Relaxed structures: Fd-3m La2Zr2O7(110) on F-43m GaP(110)

1 cell of La2Zr2O7(110) on 4 of GaP(110), with [1-10] along [1-10]; the film is strained by +0.8% and +0.8% in the plane and −0.4% along its normal. The learned potential PET-MAD placed the film on the substrate, for up to three pairs of terminations. DFT then relaxed up to 6 Å on each side of the interface, with the rest of the substrate held and the rest of the film rigid, and the same atoms of each slab alone.

The strained slab of Fd-3m La2Zr2O7(110) alone (20 La, 70 O and 20 Zr atoms), relaxed in r2SCAN+rVV10:
110
Lattice="7.6854 0 0 0 10.8689 0 0 0 33.6" pbc="T T F"
O 0.203 6.023 7.155
O 3.631 6.03 7.158
La 5.742 7.449 7.381
Zr 1.91 7.121 7.462
O 0.408 8.676 7.689
O 3.424 8.678 7.687
O 5.755 9.24 9.074
O 5.756 3.062 9.205
La 3.856 4.58 9.155
La 7.657 4.581 9.152
O 5.755 6.127 9.183
O 1.913 3.373 9.251
O 1.913 6.428 9.285
Zr 0.082 9.853 9.308
Zr 3.744 9.855 9.309
O 1.913 10.763 9.278
O 4.204 0.531 10.637
O 7.308 0.531 10.637
O 0.302 8.615 10.83
O 3.524 8.616 10.83
La 1.912 1.869 10.952
Zr 5.757 1.95 10.966
Zr 1.913 7.217 11.196
La 5.757 7.204 11.184
O 0.309 5.96 11.444
O 3.517 5.959 11.443
O 4.162 3.221 11.455
O 7.35 3.221 11.457
O 1.914 0.505 13.002
O 5.756 0.995 13.002
O 1.914 3.72 13.006
Zr 3.835 4.587 13.001
Zr 7.678 4.589 13.002
O 5.756 5.456 12.998
O 1.911 8.184 13
O 5.756 8.672 13.001
La 3.834 10.022 13.002
La 7.677 10.024 13.001
O 4.165 3.227 14.575
O 7.346 3.227 14.575
O 0.322 5.949 14.576
O 3.504 5.952 14.573
La 1.914 1.871 14.901
Zr 5.757 1.872 14.9
Zr 1.912 7.306 14.9
La 5.756 7.306 14.9
O 4.169 0.512 15.226
O 7.345 0.515 15.227
O 0.321 8.663 15.223
O 3.503 8.662 15.226
O 1.913 0.022 16.796
O 5.754 2.749 16.798
O 1.913 3.238 16.798
La 3.834 4.59 16.799
La 7.677 4.587 16.799
O 5.757 5.939 16.799
O 1.914 6.429 16.799
O 5.757 9.154 16.803
Zr 3.835 10.023 16.799
Zr 7.678 10.021 16.799
O 4.165 0.515 18.374
O 7.347 0.517 18.371
O 0.323 8.662 18.372
O 3.503 8.661 18.373
La 1.913 1.871 18.697
Zr 5.755 1.871 18.697
Zr 1.914 7.306 18.698
La 5.756 7.305 18.698
O 4.164 3.229 19.02
O 7.346 3.227 19.023
O 0.327 5.946 19.023
O 3.503 5.949 19.024
O 1.914 0.505 20.597
O 5.756 0.995 20.597
O 1.914 3.72 20.601
Zr 3.835 4.587 20.596
Zr 7.678 4.589 20.597
O 5.756 5.456 20.593
O 1.911 8.184 20.595
O 5.756 8.672 20.596
La 3.834 10.022 20.597
La 7.677 10.024 20.596
O 4.172 3.222 22.128
O 7.338 3.22 22.126
O 3.525 5.965 22.15
O 0.3 5.964 22.155
Zr 1.912 7.211 22.397
La 5.753 7.201 22.408
Zr 5.756 1.962 22.635
La 1.912 1.866 22.655
O 0.311 8.621 22.752
O 3.515 8.62 22.753
O 4.208 0.53 22.971
O 7.304 0.532 22.972
O 1.911 3.398 24.305
O 1.919 6.436 24.309
Zr 0.083 9.843 24.279
Zr 3.742 9.846 24.279
O 1.913 10.751 24.32
O 5.755 3.08 24.392
O 5.754 6.158 24.423
La 3.855 4.594 24.456
La 7.655 4.593 24.458
O 5.757 9.223 24.498
O 0.401 8.674 25.909
O 3.425 8.672 25.907
Zr 1.916 7.131 26.133
La 5.764 7.474 26.218
O 0.208 6.018 26.447
O 3.614 6.012 26.456
